Relaxed surfaces of Ru3VSi2 (P4/nmm)

Miller indices refer to the conventional cell with roughly a = 4.1 Å, c = 8.8 Å. A slab's termination, or an adsorbate's site, needn't be the most stable one. Unless it was free, the lattice is the bulk crystal's, which may come from another functional.

A (001) slab (24 Ru, 16 Si and 8 V atoms), relaxed in r2SCAN:
48
Lattice="5.8682 0 0 0 5.863 0 0 0 32.1944" pbc="T T F"
Si 2.934 1.466 7.538
Si 0 4.397 7.538
Ru 1.467 0 8.775
Ru 4.401 0 8.775
Ru 1.467 2.931 8.775
Ru 4.401 2.931 8.775
Si 0 1.466 10.063
Si 2.934 4.397 10.063
V 2.934 1.466 10.172
V 0 4.397 10.172
Ru 1.467 0 11.727
Ru 4.401 0 11.727
Ru 1.467 2.931 11.727
Ru 4.401 2.931 11.727
V 0 1.466 13.113
V 2.934 4.397 13.113
Si 2.934 1.466 13.151
Si 0 4.397 13.151
Ru 1.467 0 14.673
Ru 4.401 0 14.673
Ru 1.467 2.931 14.673
Ru 4.401 2.931 14.673
Si 0 1.466 16.075
Si 2.934 1.466 16.12
Si 0 4.397 16.12
Si 2.934 4.397 16.075
Ru 1.467 0 17.521
Ru 4.401 0 17.521
Ru 1.467 2.931 17.521
Ru 4.401 2.931 17.521
Si 0 1.466 19.043
Si 2.934 4.397 19.043
V 2.934 1.466 19.081
V 0 4.397 19.081
Ru 1.467 0 20.467
Ru 4.401 0 20.467
Ru 1.467 2.931 20.467
Ru 4.401 2.931 20.467
V 0 1.466 22.022
V 2.934 4.397 22.022
Si 2.934 1.466 22.132
Si 0 4.397 22.132
Ru 1.467 0 23.419
Ru 4.401 0 23.419
Ru 1.467 2.931 23.419
Ru 4.401 2.931 23.419
Si 0 1.466 24.657
Si 2.934 4.397 24.657

A (001) slab (24 Ru, 16 Si and 8 V atoms), relaxed in r2SCAN with the first 24 atoms held:
48
Lattice="5.8682 0 0 0 5.863 0 0 0 30.7213" pbc="T T F"
V 2.934 1.466 11.628
V 0 4.397 11.628
Si 0 1.466 11.664
Si 2.934 4.397 11.664
Ru 1.467 0 13.116
Ru 4.401 0 13.116
Ru 1.467 2.931 13.116
Ru 4.401 2.931 13.116
V 0 1.466 14.604
Si 2.934 1.466 14.569
Si 0 4.397 14.569
V 2.934 4.397 14.604
Ru 1.467 0 16.117
Ru 4.401 0 16.117
Ru 1.467 2.931 16.117
Ru 4.401 2.931 16.117
Si 0 1.466 17.515
Si 2.934 4.397 17.515
Si 2.934 1.466 17.555
Si 0 4.397 17.555
Ru 1.467 0 18.952
Ru 4.401 0 18.952
Ru 1.467 2.931 18.952
Ru 4.401 2.931 18.952
Ru 1.467 0 7.472
Ru 4.401 0 7.472
Ru 1.467 2.931 7.472
Ru 4.401 2.931 7.472
Si 0 1.466 8.616
Si 2.934 1.466 8.638
Si 0 4.397 8.638
Si 2.934 4.397 8.616
Ru 1.467 0 10.229
Ru 4.401 0 10.229
Ru 1.467 2.931 10.229
Ru 4.401 2.931 10.229
Si 0 1.466 20.517
V 2.934 1.466 20.481
V 0 4.397 20.481
Si 2.934 4.397 20.517
Ru 1.467 0 21.9
Ru 4.401 0 21.9
Ru 1.467 2.931 21.9
Ru 4.401 2.931 21.9
Si 2.934 1.466 23.338
Si 0 4.397 23.338
V 0 1.466 23.664
V 2.934 4.397 23.664

A (100) slab (36 Ru, 24 Si and 12 V atoms, net moment 1.2 μB), relaxed in r2SCAN:
72
Lattice="8.2952 0 0 0 8.8372 0 0 0 24.929" pbc="T T F"
V 1.028 1.533 7.25
Si 1.028 4.342 7.159
Si 5.175 4.34 7.158
Si 1.028 7.438 7.243
Si 5.176 7.44 7.242
V 5.176 1.533 7.253
Ru 3.101 0.004 7.397
Ru 7.25 0.004 7.397
Ru 3.098 5.854 7.363
Ru 7.25 5.854 7.363
Ru 3.101 3.011 7.46
Ru 7.251 3.012 7.46
V 3.101 7.333 9.224
V 7.249 7.333 9.223
Si 3.101 1.468 9.335
Si 7.249 1.468 9.335
Si 3.101 4.455 9.345
Si 7.249 4.455 9.345
Ru 1.028 0.013 9.399
Ru 5.176 0.013 9.4
Ru 1.028 2.977 9.426
Ru 5.175 2.98 9.425
Ru 1.027 5.862 9.412
Ru 5.175 5.864 9.408
Ru 3.102 0.002 11.437
Ru 7.249 0.002 11.438
V 1.028 1.497 11.432
V 5.175 1.498 11.431
Si 1.028 4.414 11.439
Si 5.175 4.416 11.438
Ru 3.102 5.833 11.43
Ru 7.248 5.834 11.43
Si 1.027 7.378 11.413
Si 5.175 7.376 11.413
Ru 3.103 2.968 11.467
Ru 7.248 2.968 11.466
Si 3.102 1.459 13.516
Si 7.249 1.461 13.516
Ru 1.027 3.004 13.499
Ru 5.176 3.003 13.499
Si 3.101 4.423 13.49
Si 7.249 4.421 13.491
Ru 1.026 5.869 13.462
Ru 5.176 5.869 13.462
V 3.101 7.34 13.496
V 7.249 7.34 13.498
Ru 1.027 8.836 13.492
Ru 5.175 8.835 13.491
Ru 3.102 2.975 15.517
Ru 7.25 2.974 15.521
Ru 3.101 5.86 15.503
Ru 7.249 5.857 15.504
Ru 3.101 8.824 15.53
Ru 7.249 8.824 15.529
Si 1.028 4.383 15.584
Si 5.175 4.383 15.584
Si 1.028 7.369 15.594
Si 5.175 7.369 15.594
V 1.028 1.504 15.705
V 5.175 1.504 15.706
Ru 1.028 5.826 17.469
Ru 5.174 5.826 17.469
Ru 1.028 8.833 17.532
Ru 5.174 8.833 17.532
Ru 1.031 2.983 17.566
Ru 5.174 2.983 17.566
Si 3.101 1.399 17.686
Si 7.249 1.398 17.687
V 3.101 7.305 17.679
V 7.248 7.305 17.676
Si 3.101 4.496 17.77
Si 7.249 4.497 17.771

A (113) slab (60 Ru, 40 Si and 20 V atoms), relaxed in r2SCAN:
120
Lattice="5.863 0 0 0 24.946 0 0 0 22.9532" pbc="T T F"
V 1.466 3.14 7.248
Si 4.397 7.314 7.243
Si 4.397 11.481 7.244
V 4.397 15.613 7.248
Si 1.466 19.787 7.243
Si 1.466 23.954 7.244
Si 4.397 3.115 7.255
V 1.466 7.359 7.304
Si 1.466 11.44 7.316
Si 1.466 15.588 7.255
V 4.397 19.832 7.304
Si 4.397 23.913 7.316
Ru 0.006 1 7.422
Ru 2.925 1 7.422
Ru 2.95 5.246 7.438
Ru 5.844 5.246 7.438
Ru 2.938 13.473 7.422
Ru 5.857 13.473 7.422
Ru 0.019 17.719 7.438
Ru 2.913 17.719 7.438
Ru 2.981 9.448 7.483
Ru 5.814 9.448 7.483
Ru 0.049 21.921 7.483
Ru 2.882 21.921 7.483
V 4.397 1.049 9.302
V 4.397 5.268 9.31
V 1.466 13.522 9.302
V 1.466 17.741 9.31
Si 1.466 1.062 9.396
Ru 0.004 3.152 9.414
Ru 2.927 3.152 9.414
Si 1.466 5.244 9.355
Si 1.466 9.412 9.354
Si 4.397 9.41 9.431
Si 4.397 13.535 9.396
Ru 2.936 15.625 9.414
Ru 5.859 15.625 9.414
Si 4.397 17.718 9.355
Si 1.466 21.883 9.431
Si 4.397 21.885 9.354
Ru 0.012 7.356 9.463
Ru 2.919 7.356 9.463
Ru 0.013 11.45 9.472
Ru 2.919 11.45 9.472
Ru 2.944 19.829 9.463
Ru 5.851 19.829 9.463
Ru 2.944 23.923 9.472
Ru 5.85 23.923 9.472
Si 4.397 3.148 11.446
Si 1.466 15.621 11.446
Ru 0.008 1.085 11.477
Ru 2.924 1.085 11.477
V 1.466 3.188 11.474
Ru 0.004 5.273 11.482
Ru 2.927 5.273 11.482
Si 1.466 7.333 11.477
Si 4.397 7.309 11.476
Ru 2.936 9.37 11.471
Ru 5.859 9.37 11.471
Si 1.466 11.494 11.507
V 4.397 11.454 11.479
Ru 2.939 13.558 11.477
Ru 5.855 13.558 11.477
V 4.397 15.661 11.474
Ru 2.936 17.746 11.482
Ru 5.859 17.746 11.482
Si 1.466 19.782 11.476
Si 4.397 19.806 11.477
Ru 0.004 21.843 11.471
Ru 2.927 21.843 11.471
V 1.466 23.927 11.479
Si 4.397 23.967 11.507
Ru 2.944 3.192 13.481
Ru 5.85 3.192 13.481
Si 1.466 5.232 13.522
Ru 2.944 7.286 13.49
Ru 5.851 7.286 13.49
Ru 2.936 11.49 13.539
Ru 5.859 11.49 13.539
Ru 0.013 15.665 13.481
Ru 2.919 15.665 13.481
Si 4.397 17.705 13.522
Ru 0.012 19.759 13.49
Ru 2.919 19.759 13.49
Ru 0.004 23.964 13.539
Ru 2.927 23.964 13.539
Si 1.466 1.107 13.558
Si 4.397 5.23 13.599
V 1.466 9.374 13.644
Si 4.397 9.398 13.598
Si 4.397 13.58 13.558
Si 1.466 17.703 13.599
V 4.397 21.847 13.644
Si 1.466 21.871 13.598
V 4.397 1.12 13.651
V 1.466 13.593 13.651
Ru 0.006 1.169 15.532
Ru 2.925 1.169 15.532
Ru 0.049 5.194 15.471
Ru 2.882 5.194 15.471
Ru 0.019 9.396 15.516
Ru 2.913 9.396 15.516
Ru 2.938 13.642 15.532
Ru 5.857 13.642 15.532
Ru 2.981 17.667 15.471
Ru 5.814 17.667 15.471
Ru 2.95 21.869 15.516
Ru 5.844 21.869 15.516
Si 4.397 3.202 15.637
V 4.397 7.283 15.649
Si 1.466 15.675 15.637
V 1.466 19.756 15.649
Si 1.466 3.161 15.71
Si 1.466 7.328 15.71
Si 1.466 11.527 15.699
V 4.397 11.502 15.705
Si 4.397 15.634 15.71
Si 4.397 19.801 15.71
V 1.466 23.976 15.705
Si 4.397 24 15.699

A (101) slab (36 Ru, 24 Si and 12 V atoms), relaxed in r2SCAN:
72
Lattice="8.2952 0 0 4.1513 9.7621 0 0 0 25.1808" pbc="T T F"
Si 5.176 4.586 7.507
Si 9.323 4.586 7.507
Ru 5.177 9.42 7.511
Ru 9.325 9.42 7.511
Si 3.1 0.949 7.925
Si 7.248 0.949 7.925
Ru 3.102 5.809 8.054
Ru 7.25 5.809 8.054
V 5.176 7.258 8.422
V 9.324 7.258 8.422
Ru 1.027 2.301 8.638
Ru 5.175 2.301 8.638
V 3.101 3.551 8.909
V 7.249 3.551 8.909
Ru 7.251 8.493 9.271
Ru 11.398 8.493 9.271
Si 1.026 0.037 9.797
Si 5.174 0.037 9.797
Ru 5.176 4.951 9.895
Ru 9.323 4.951 9.895
Ru 3.101 1.338 10.421
Ru 7.248 1.338 10.421
Si 3.102 6.26 10.384
Si 7.25 6.26 10.384
Si 5.175 2.739 11.02
Si 9.322 2.739 11.02
Ru 5.177 7.629 11.094
Ru 9.324 7.629 11.094
Ru 3.102 4.034 11.645
Ru 7.249 4.034 11.645
Si 7.251 8.928 11.638
Si 11.399 8.928 11.638
Ru 1.027 0.48 12.277
Ru 5.174 0.48 12.277
V 5.176 5.39 12.319
V 9.323 5.39 12.319
V 3.101 1.799 12.862
V 7.248 1.799 12.862
Ru 3.102 6.708 12.903
Ru 7.25 6.708 12.903
Ru 5.175 3.154 13.536
Ru 9.323 3.154 13.536
Si 5.177 8.023 13.542
Si 9.325 8.023 13.542
Ru 7.251 9.322 14.086
Ru 11.399 9.322 14.086
Si 3.102 4.45 14.161
Si 7.249 4.45 14.161
Si 1.027 0.929 14.797
Si 5.174 0.929 14.797
Ru 5.176 5.851 14.76
Ru 9.324 5.851 14.76
Ru 3.101 2.238 15.286
Ru 7.249 2.238 15.286
Si 3.103 7.152 15.383
Si 7.251 7.152 15.383
Ru 5.177 8.458 15.909
Ru 9.325 8.458 15.909
V 5.175 3.638 16.272
V 9.323 3.638 16.272
Ru 3.102 4.888 16.542
Ru 7.25 4.888 16.542
V 7.252 9.693 16.759
V 11.399 9.693 16.759
Ru 1.027 1.379 17.126
Ru 5.175 1.379 17.126
Si 5.176 6.239 17.256
Si 9.324 6.239 17.256
Si 3.101 2.603 17.674
Si 7.249 2.603 17.674
Ru 7.251 7.531 17.669
Ru 11.398 7.531 17.669
